Relaxed point defects in KNbO3 (P4mm)

Each is one defect in a periodic cell, named by the atoms that it adds and removes. Nearby atoms may have rearranged, and its site needn't be the most stable one. Unless it was free, the lattice is the bulk crystal's, which may come from another functional.

Nb in place of one O atom (K12Nb13O35, charge +3), loosely relaxed in r2SCAN:
60
Lattice="-3.9754 -7.9507 -4.1073 3.9754 -7.9507 4.1073 -7.9507 3.9754 4.1073" pbc="T T T"
O -3.964 -6.145 -2.128
O -7.9 -5.985 -2.057
Nb -1.966 -10.029 -2.018
Nb -5.937 -5.873 -2.019
O -2.264 -4.218 -1.566
Nb -3.37 -5.414 -0.196
O -1.964 -9.999 -0.132
K -3.997 -8.21 -0.078
O -5.646 -5.887 -0.083
O -2.002 -1.877 -0.082
K -3.944 -11.959 0.024
K -7.905 -7.935 -0.019
K -7.873 -3.991 -0.049
K -4.248 -3.15 0.017
O -2.226 -4.187 1.421
O -1.969 -7.92 1.805
O -3.932 -6.061 1.81
Nb -9.796 -2.135 1.806
O -3.983 -9.977 1.894
O 0.011 -9.917 1.922
O -5.955 -7.984 1.861
O -7.888 -5.973 1.919
O 0.035 -5.958 1.937
O -1.938 -11.917 1.977
Nb -5.961 -9.948 1.989
Nb -2.036 -9.84 2.039
O -9.867 -4.028 2.027
O -5.913 -3.959 1.984
O 0.014 -2.12 1.97
O -7.915 -1.949 2.031
O -1.96 -0.066 2.042
O -5.93 0.002 1.99
Nb 1.976 -9.901 2.126
Nb -5.954 -5.971 2.114
O -3.965 -1.932 2.084
Nb -1.977 -1.939 2.056
Nb -1.869 -5.982 2.175
Nb 2.056 -5.982 2.153
Nb -5.941 -1.951 2.241
O -2.151 -9.751 3.925
O -6.019 -9.831 3.963
O -5.911 -6.072 4.015
O 2.019 -6.006 4.049
O -1.973 -2.155 3.97
O -5.966 1.974 4.044
K -7.925 -7.947 4.11
K -3.955 -7.906 4.064
K -0.006 -7.882 4.149
O -2.017 -5.89 4.059
K -7.921 -4.021 4.073
K -3.976 -4.019 4.085
O -5.964 -1.999 4.084
K -7.923 -0.005 4.091
K -7.93 3.942 4.091
O -3.973 -2.04 6.038
O -4.006 -6.092 6.115
O -5.943 -4.02 6.067
O -2.002 -3.997 6.13
O -5.889 -0.054 6.091
Nb -1.99 -5.968 6.264

Nb in place of one O atom (K12Nb13O35, charge +5), loosely relaxed in r2SCAN:
60
Lattice="-3.9754 -7.9507 -4.1073 3.9754 -7.9507 4.1073 -7.9507 3.9754 4.1073" pbc="T T T"
O -3.368 -6.748 -2.254
O -3.972 -9.908 -2.084
Nb -6.053 -6.047 -2.092
Nb -2.124 -10.177 -1.884
Nb -1.966 -5.604 -1.531
K -7.469 -4.069 -0.368
O -5.85 -6.044 -0.095
O -2.033 -2.066 -0.071
O -1.953 -10.046 -0.037
K -3.96 -7.985 0.007
O -10.087 -5.589 -0.023
K -4.042 -3.897 0.025
K -0.029 -7.926 0.066
O -2.027 -6.009 0.248
Nb -9.594 -3.494 0.923
Nb -5.968 -9.874 1.731
Nb -2.055 -2.031 1.847
O -3.94 -9.97 1.886
O -8.591 -4.992 1.889
O -6.004 -4.015 1.917
O -8.155 -2.251 1.901
O -1.942 -0.045 1.928
O -1.73 -12.055 1.961
O 0.002 -9.893 2.011
O -6.127 -7.918 1.959
Nb -5.777 -5.923 1.982
O -4.034 -1.991 2.003
O -3.927 1.938 2.027
Nb -2.011 -9.899 2.124
O -1.952 -7.965 2.059
O -3.967 -5.994 2.108
O 0.045 -5.881 2.089
O -1.988 -3.983 2.087
Nb -5.979 -1.954 2.128
O -6.089 -0.019 2.084
Nb -1.863 -5.961 2.285
O -5.793 -10.091 3.796
K 3.667 -8.056 3.9
O -2.024 -9.949 4.033
O 2.053 -5.979 4.019
O -6.089 -5.932 3.98
K -3.994 -3.957 4.04
O -6.061 -2.036 4.008
O -2.002 -1.939 3.97
K -3.983 0.011 3.989
K -7.87 -8.088 4.063
K -4.022 -8.012 4.082
K -0.043 -7.989 4.126
O -1.978 -6.024 4.157
K -0.002 -4.02 4.156
K -7.886 0.071 4.167
Nb -6.074 -5.906 5.947
O -6.051 -7.869 5.968
O -1.977 -3.998 5.975
O -3.962 -2.075 6.047
O -5.752 -0.03 5.968
O -4.032 -5.952 6.078
O -6.009 -3.958 6.056
Nb -2.138 -5.88 6.234
Nb -5.904 -2.046 6.21

Nb in place of one O atom (K12Nb13O35, charge +7), loosely relaxed in r2SCAN:
60
Lattice="-3.9754 -7.9507 -4.1073 3.9754 -7.9507 4.1073 -7.9507 3.9754 4.1073" pbc="T T T"
Nb -6.1 -6.067 -2.126
O -5.986 -7.981 -1.979
O -7.927 -5.943 -2.027
O -3.852 -6.431 -1.925
O -2.448 -4.362 -1.437
Nb -3.581 -5.548 -0.281
O -1.937 -9.817 -0.122
O -5.571 -5.838 -0.099
K -7.815 -4.049 -0.06
O -1.924 -13.963 0.039
K -4.077 -8.33 -0.002
K -0.057 -4.042 0.03
O -2.035 -1.956 0.008
K -7.908 -7.961 0.051
K -4.326 -3.11 0.085
O -2.042 -6.519 0.185
Nb -9.704 -2.139 1.71
O -3.88 -5.939 1.77
Nb -2.035 -10.172 1.863
Nb -5.971 -10.101 1.867
O -3.982 -10.092 1.884
O 0.045 -9.92 1.863
O -9.747 -4.022 1.855
O -1.974 -4.02 1.931
O -5.891 -7.961 1.95
Nb -9.919 -5.992 2.047
O -7.886 -6.025 1.959
O -5.949 -3.905 2.016
Nb -1.963 -1.954 2
O 0.014 -2.01 2.025
O -7.879 -1.856 1.99
O -5.874 -0.041 2.021
O -1.769 -12.017 2.068
Nb 1.924 -9.835 2.106
O 0.001 -6.145 2.069
O 1.957 -4.019 2.103
Nb -5.981 -6.077 2.176
Nb 2.054 -5.921 2.179
Nb -1.867 -5.833 2.25
O -3.952 -1.942 2.172
Nb -5.902 -2.017 2.394
O -1.995 -9.403 3.52
O -5.917 -9.862 4.013
K -3.964 -7.958 4.032
K -7.884 -8.002 4.088
O -5.887 -6.06 4.071
O -2.031 -6.03 4.079
K -3.993 -4.057 4.129
K -7.881 -4.033 4.067
K -0.018 -4.041 4.088
O -2.029 -2.121 4.054
O -5.986 1.897 4.085
K -7.926 3.919 4.086
K -0.009 -7.91 4.159
O -5.988 -2.018 4.223
O -2.041 -4.045 6.148
O -4.032 -6.198 6.165
O -5.899 -4.032 6.172
O -3.986 -2.004 6.164
Nb -2.125 -6.105 6.301

Nb in place of one O atom (K12Nb13O35, charge +4, atomic moments summing to 0.9 μB), loosely relaxed in r2SCAN:
60
Lattice="-3.9754 -7.9507 -4.1073 3.9754 -7.9507 4.1073 -7.9507 3.9754 4.1073" pbc="T T T"
O -3.944 -6.129 -2.076
Nb -5.981 -5.874 -2.057
Nb -1.97 -10.02 -2.009
O -7.899 -5.984 -2.049
O -2.265 -4.232 -1.568
Nb -3.417 -5.404 -0.193
O -1.964 -9.984 -0.133
K -4.001 -8.22 -0.091
O -5.613 -5.859 -0.123
O -2.001 -1.883 -0.079
K -3.939 -11.951 0.021
K -7.908 -7.937 -0.015
K -7.871 -3.987 -0.05
K -4.241 -3.13 0.018
O -2.227 -4.258 1.385
O -3.908 -6.103 1.745
O -1.961 -7.906 1.808
Nb -9.783 -2.126 1.773
O -3.986 -9.975 1.885
O 0.013 -9.915 1.915
O -5.951 -7.988 1.855
O -7.879 -5.981 1.907
O -1.933 -11.912 1.967
Nb -5.959 -9.945 1.958
Nb -2.038 -9.85 2.042
O 0.031 -5.943 1.984
O -9.862 -4.026 1.995
O -5.905 -3.957 1.977
O 0.01 -2.124 1.973
Nb -1.971 -1.921 2.049
O -1.954 -0.063 2.044
O -5.925 -0.002 1.994
Nb 1.969 -9.886 2.129
Nb -5.96 -5.963 2.112
O -7.921 -1.944 2.059
O -3.958 -1.936 2.097
Nb -1.858 -6.001 2.24
Nb 2.064 -5.97 2.15
Nb -5.935 -1.949 2.253
O -2.168 -9.747 3.914
O -6.018 -9.845 3.957
O -5.902 -6.059 3.999
O -1.975 -2.164 3.968
K -7.919 -7.944 4.111
K -3.97 -7.914 4.066
O 2.042 -6.013 4.062
O -2.014 -5.898 4.079
K -7.926 -4.01 4.072
K -3.984 -4.016 4.091
O -5.969 -2.003 4.096
K -7.931 -0.01 4.097
O -5.969 1.963 4.053
K -7.929 3.949 4.098
K -0.004 -7.89 4.159
O -3.974 -2.041 6.043
O -4.009 -6.091 6.111
O -5.952 -4.018 6.075
O -1.993 -4.005 6.131
O -5.89 -0.05 6.104
Nb -2.029 -5.968 6.292

Nb in place of one O atom (K12Nb13O35, charge +6, atomic moments summing to 0.9 μB), loosely relaxed in r2SCAN:
60
Lattice="-3.9754 -7.9507 -4.1073 3.9754 -7.9507 4.1073 -7.9507 3.9754 4.1073" pbc="T T T"
Nb -6.221 -5.922 -2.22
O -2.541 -7.77 -2.124
O -5.812 -7.878 -2.041
O -8.05 -5.866 -1.951
Nb -2.14 -10.088 -1.86
K -7.156 -3.794 -0.197
O -2.104 -5.945 -0.051
O -1.903 -9.911 0.023
K -4.042 -7.964 0.021
K -7.991 -7.858 -0.022
O -5.876 -5.972 -0.021
K -3.928 -3.892 -0.049
K -0.057 -3.924 -0.026
O -2.024 -1.963 0.018
O -5.983 -9.984 0.091
Nb -9.539 -4.259 0.328
O -8.284 -5.38 1.538
Nb -6.036 -9.878 1.918
O 1.883 -7.931 1.947
Nb -5.875 -5.922 1.879
Nb -1.999 -1.883 1.874
O -1.733 -12.01 1.998
O 1.843 -11.944 1.952
Nb -2.017 -9.789 2.005
O -1.997 -7.907 2.003
O -0.046 -5.868 2
Nb -1.961 -5.837 1.991
O -2.084 -3.95 2.026
O -5.896 -3.906 2.038
Nb -5.832 -1.936 1.981
O -3.944 -9.972 2.082
O -0.028 -9.899 2.08
O -9.814 -7.947 2.053
O -6.094 -7.925 2.086
O -4.032 -5.986 2.055
O -7.923 -2.031 2.054
Nb -9.747 -1.852 2.146
O -3.943 -1.857 2.149
O -6.014 0.066 2.105
O -0.056 -2.108 2.18
O -5.931 -11.969 2.385
K 3.574 -7.912 3.909
K -4.061 -7.965 3.999
K -0.024 -7.885 3.999
O -6.175 -5.934 4.003
K -7.983 -3.931 4.021
K -4.018 -3.925 4.021
O -1.878 -9.757 4.145
K -7.974 -8.04 4.057
O 1.892 -5.955 4.11
O -2.033 -5.914 4.059
K -0.082 -3.972 4.131
O -5.992 -1.921 4.097
O -6.404 2.037 4.066
O -5.959 -10.171 4.226
Nb -2.207 -6.015 5.944
Nb -6.118 -5.912 5.884
O -4.092 -5.937 5.991
Nb -5.986 -2.004 5.982
O -4.006 -2.048 6.179

Nb in place of one K atom (K11Nb13O36, charge +4), loosely relaxed in r2SCAN:
60
Lattice="-3.9754 -7.9507 -4.1073 3.9754 -7.9507 4.1073 -7.9507 3.9754 4.1073" pbc="T T T"
Nb -3.649 -7.923 -3.282
O -3.896 -9.711 -2.284
O -3.889 -6.167 -2.264
O -2.126 -7.938 -2.066
Nb -6.058 -5.922 -2.01
Nb -1.874 -10.065 -1.912
Nb -1.896 -5.824 -1.894
O -5.916 -9.817 -0.158
O -5.909 -6.097 -0.16
O -1.992 -10.009 -0.079
O -1.965 -5.878 -0.07
O -1.934 -2.034 -0.148
K -7.961 -3.982 -0.029
K -4 -3.974 0.003
K -3.968 -7.964 0.104
O -1.591 0.015 1.539
O -1.982 -7.965 1.936
O -7.965 -5.914 1.867
O -5.931 -3.964 1.914
O -7.974 -2.036 1.869
O -3.924 -1.877 1.949
O -1.923 -11.973 1.986
Nb -6.021 -9.986 2.005
O -0.014 -9.95 1.965
O -3.951 -5.953 1.964
O 0.005 -5.96 1.959
O -1.916 -3.925 1.994
O -3.974 1.915 2.022
O -4.015 -9.984 2.071
Nb 1.929 -9.889 2.101
O -5.976 -8.013 2.068
Nb -1.941 -6.006 2.145
Nb 2.015 -6.018 2.097
Nb -5.902 -5.949 2.112
Nb -5.972 -1.955 2.112
Nb -2.028 -2.039 2.074
O -5.996 0.046 2.052
Nb -2.014 -9.932 2.16
O -6.409 -10.504 3.907
O -6.363 2.537 3.948
O -1.972 -9.913 4.016
O -1.977 -6.014 4.008
O -6.013 -5.95 3.964
O 2.065 -5.936 3.959
K -4.021 -3.972 4.02
O -6.016 -2.011 3.961
K -7.914 -8.007 4.095
K -3.992 -7.957 4.059
K 0.004 -7.937 4.099
K -7.951 -3.986 4.088
K 0.03 -3.998 4.068
K -3.995 0.015 4.076
K -7.914 0.056 4.114
O -1.96 -3.992 5.755
O -4.022 -5.988 5.919
O -4.014 -1.966 5.884
O -6.002 -7.967 5.972
O -6.002 0.022 5.977
Nb -2.138 -5.887 6.143
O -5.976 -3.981 6.052

Nb in place of one K atom (K11Nb13O36, charge +3, atomic moments summing to 0.9 μB), loosely relaxed in r2SCAN:
60
Lattice="-3.9754 -7.9507 -4.1073 3.9754 -7.9507 4.1073 -7.9507 3.9754 4.1073" pbc="T T T"
Nb -3.748 -7.928 -3.331
O -3.928 -9.726 -2.272
O -3.923 -6.148 -2.252
O -2.077 -7.937 -2.146
Nb -6.057 -5.928 -1.997
Nb -1.897 -10.034 -1.949
Nb -1.921 -5.87 -1.937
O -1.921 -2.01 -0.153
O -2.001 -9.986 -0.098
O -5.924 -6.074 -0.141
O -1.968 -5.906 -0.097
K -7.96 -3.979 -0.022
K -3.987 -3.973 -0.005
K -3.964 -7.964 0.057
O -1.698 0.011 1.613
O -1.975 -7.959 1.932
O -7.954 -5.931 1.881
O -5.928 -3.965 1.913
O -7.96 -2.012 1.875
O -3.934 -1.891 1.944
O -1.924 -11.967 1.974
O -0.007 -9.944 1.959
O -3.948 -5.952 1.955
O 0.015 -5.957 1.959
O -1.918 -3.934 1.976
O -5.985 0.045 2.04
O -3.976 1.927 2.016
Nb -6.026 -9.983 2.068
O -3.999 -9.975 2.054
Nb -2.019 -9.929 2.142
Nb 1.937 -9.91 2.094
O -5.957 -8.002 2.059
Nb -5.913 -5.954 2.108
Nb -1.954 -5.996 2.136
Nb 2.006 -6.023 2.094
Nb -5.975 -1.959 2.106
Nb -2.031 -2.033 2.097
O -6.317 -10.379 3.961
O -1.969 -9.916 4.005
O -1.976 -6.001 3.996
O 2.081 -5.965 3.963
O -6.001 -5.947 3.964
K -4.006 -3.974 4.036
O -6.003 -2.011 3.961
O -1.953 -1.893 3.961
O -6.285 2.409 3.982
K -7.931 -7.987 4.09
K -3.986 -7.953 4.063
K -0.003 -7.94 4.098
K -7.957 -3.986 4.079
K 0.025 -3.994 4.074
K -7.928 0.033 4.11
K -3.995 0.009 4.08
O -1.95 -3.987 5.814
O -4.012 -5.983 5.93
O -4.001 -1.959 5.907
O -6.002 -7.969 5.973
O -5.978 -3.98 6.027
O -5.999 0.026 5.987
Nb -2.125 -5.896 6.186
